Relaxed point defects in AlGeFe6 (P4/mmm)

Each is one defect in a periodic cell, named by the atoms that it adds and removes. Nearby atoms may have rearranged, and its site needn't be the most stable one. Unless it was free, the lattice is the bulk crystal's, which may come from another functional.

One Fe vacancy (Al8Fe47Ge8, net moment 118.6 μB), relaxed in r2SCAN:
63
Lattice="0 7.7163 -6.521 7.7163 0 -6.521 0 -7.7163 -6.521" pbc="T T T"
Fe 5.909 0 -17.946
Ge 5.806 -1.911 -16.302
Fe 3.939 0 -16.302
Ge 5.806 1.911 -16.302
Fe 5.794 -3.809 -14.67
Fe 3.908 -1.923 -14.67
Fe 5.909 0 -14.659
Fe 3.908 1.923 -14.67
Fe 5.794 3.809 -14.67
Fe 5.795 -1.921 -12.964
Al 3.858 0 -13.042
Fe 5.795 1.921 -12.964
Fe 3.908 -5.794 -11.414
Fe 5.794 -3.908 -11.414
Fe 1.923 -3.809 -11.414
Fe 3.809 -1.923 -11.414
Fe 0 -1.807 -11.425
Fe 1.807 0 -11.425
Fe 0 1.807 -11.425
Fe 3.809 1.923 -11.414
Fe 1.923 3.809 -11.414
Fe 5.794 3.908 -11.414
Fe 3.908 5.794 -11.414
Fe 5.734 0 -11.346
Ge 1.965 -5.751 -9.781
Fe 3.858 -3.858 -9.781
Fe 0 -3.777 -9.781
Ge 5.751 -1.965 -9.781
Ge 1.911 -1.911 -9.781
Fe 3.777 0 -9.781
Ge 1.911 1.911 -9.781
Ge 5.751 1.965 -9.781
Fe 0 3.777 -9.781
Fe 3.858 3.858 -9.781
Ge 1.965 5.751 -9.781
Fe 5.734 0 -8.217
Fe 1.923 -3.809 -8.149
Fe 3.809 -1.923 -8.149
Fe 0 -1.807 -8.138
Fe 1.807 0 -8.138
Fe 0 1.807 -8.138
Fe 3.809 1.923 -8.149
Fe 1.923 3.809 -8.149
Fe 1.921 -5.795 -6.599
Fe 5.795 -1.921 -6.599
Fe 5.795 1.921 -6.599
Fe 1.921 5.795 -6.599
Al 0 -3.858 -6.521
Al 3.858 -3.858 -6.521
Al 3.858 0 -6.521
Al 0 3.858 -6.521
Al 3.858 3.858 -6.521
Fe 1.921 -1.921 -6.443
Al 0 0 -6.36
Fe 1.921 1.921 -6.443
Fe 0 -1.982 -4.825
Fe 1.982 0 -4.825
Fe 0 1.982 -4.825
Fe 0 0 -3.26
Fe 0 -1.982 -1.696
Fe 1.982 0 -1.696
Fe 0 1.982 -1.696
Al 0 0 -0.161

One Al vacancy (Al7Fe48Ge8, net moment 122.2 μB), relaxed in r2SCAN:
63
Lattice="0 7.7163 -6.521 7.7163 0 -6.521 0 -7.7163 -6.521" pbc="T T T"
Ge 5.771 -1.911 -16.277
Fe 3.86 0 -16.251
Fe 7.683 0 -16.346
Ge 5.771 1.912 -16.277
Fe 5.788 -3.818 -14.685
Fe 5.784 0 -14.652
Fe 5.788 3.819 -14.685
Fe 3.829 -1.922 -14.631
Fe 1.924 0 -14.588
Fe 3.829 1.923 -14.631
Al 3.873 -3.855 -13.01
Fe 5.805 -1.92 -13.046
Al 3.882 0 -12.979
Fe 5.805 1.92 -13.046
Al 3.873 3.856 -13.01
Fe 1.966 -1.964 -12.925
Fe 1.966 1.965 -12.925
Fe 7.627 -5.821 -11.479
Fe 7.627 5.822 -11.479
Fe 5.801 -3.855 -11.384
Fe 7.673 -1.888 -11.353
Fe 1.873 0 -11.442
Fe 5.822 0 -11.355
Fe 7.673 1.889 -11.353
Fe 5.801 3.855 -11.384
Fe 3.964 -1.93 -11.345
Fe 3.964 1.931 -11.345
Ge 1.899 -1.953 -9.883
Ge 1.899 1.953 -9.883
Fe 3.866 -3.912 -9.829
Fe 3.866 3.913 -9.829
Fe 3.862 0 -9.738
Ge 5.803 -1.843 -9.577
Ge 5.803 1.844 -9.577
Fe 1.941 -3.869 -8.16
Fe 3.735 -2.017 -8.207
Fe 0.028 -1.92 -8.172
Fe 1.879 0 -8.214
Fe 0.028 1.92 -8.172
Fe 3.735 2.017 -8.207
Fe 1.941 3.869 -8.16
Fe 0.113 -5.767 -8.112
Fe 0.113 5.768 -8.112
Fe 5.765 -1.919 -6.709
Al 3.908 0 -6.741
Fe 5.765 1.919 -6.709
Fe 7.657 0 -6.592
Al 0.001 -3.822 -6.505
Fe 1.915 -1.913 -6.499
Al 0.004 0 -6.518
Fe 1.915 1.914 -6.499
Al 0.001 3.822 -6.505
Fe 3.926 -1.841 -4.966
Fe 5.748 0 -4.957
Fe 3.926 1.841 -4.966
Fe 1.93 -3.795 -4.885
Fe 1.977 0 -4.92
Fe 1.93 3.796 -4.885
Fe 0.001 -3.865 -3.28
Ge 1.969 -1.898 -3.292
Ge 1.969 1.899 -3.292
Fe 0.001 3.866 -3.28
Fe 0.001 0 -3.16

One Ge vacancy (Al8Fe48Ge7, net moment 121.8 μB), relaxed in r2SCAN:
63
Lattice="0 7.7163 -6.521 7.7163 0 -6.521 0 -7.7163 -6.521" pbc="T T T"
Fe 7.678 -0.038 -16.302
Ge 5.809 1.929 -16.302
Fe 5.787 0.015 -14.663
Fe 5.787 3.843 -14.663
Fe 5.787 -1.929 -13.042
Al 0.016 0.016 -13.025
Al 3.842 0.016 -13.025
Fe 5.787 1.929 -13.042
Al 3.842 3.842 -13.025
Fe 5.787 -7.701 -11.421
Fe 3.873 -5.787 -11.39
Fe 5.787 -3.873 -11.421
Fe 1.929 -3.843 -11.39
Fe 0.015 -1.929 -11.421
Fe 3.843 -1.929 -11.421
Fe 5.788 0.015 -11.421
Fe 7.701 1.929 -11.39
Fe 5.788 3.843 -11.421
Fe 1.929 0.129 -11.304
Fe 0.129 1.929 -11.304
Fe 3.729 1.929 -11.304
Fe 1.929 3.729 -11.304
Fe 3.865 -3.851 -9.781
Fe 7.678 -3.82 -9.781
Ge 1.929 -1.907 -9.781
Ge 5.787 -1.929 -9.781
Fe 3.896 -0.038 -9.781
Fe 7.71 -0.007 -9.781
Ge 5.765 1.929 -9.781
Fe 3.896 3.896 -9.781
Fe 7.71 3.865 -9.781
Ge 1.929 5.765 -9.781
Ge 5.787 5.787 -9.781
Fe 3.865 7.71 -9.781
Fe 1.929 0.129 -8.259
Fe 0.129 1.929 -8.259
Fe 3.729 1.929 -8.259
Fe 1.929 3.729 -8.259
Fe 3.873 -5.787 -8.173
Fe 1.929 -3.843 -8.173
Fe 7.701 1.929 -8.173
Fe 0.015 -1.929 -8.142
Fe 3.843 -1.929 -8.142
Fe 5.788 0.015 -8.142
Fe 5.788 3.843 -8.142
Fe 0.015 5.788 -8.142
Fe 3.843 5.788 -8.142
Fe 1.929 -5.787 -6.574
Al 0.016 -3.874 -6.504
Fe 1.929 -1.929 -6.521
Fe 5.787 -1.929 -6.521
Al 0.016 0.016 -6.537
Al 3.842 0.016 -6.537
Fe 1.929 1.929 -6.468
Fe 5.787 1.929 -6.521
Al 0.016 3.842 -6.537
Al 3.842 3.842 -6.537
Fe 1.929 5.787 -6.521
Fe 0.015 -1.929 -4.9
Fe 3.843 -1.929 -4.9
Fe 1.929 -0.015 -4.869
Ge 1.929 1.929 -3.26
Fe 1.929 -0.015 -1.652
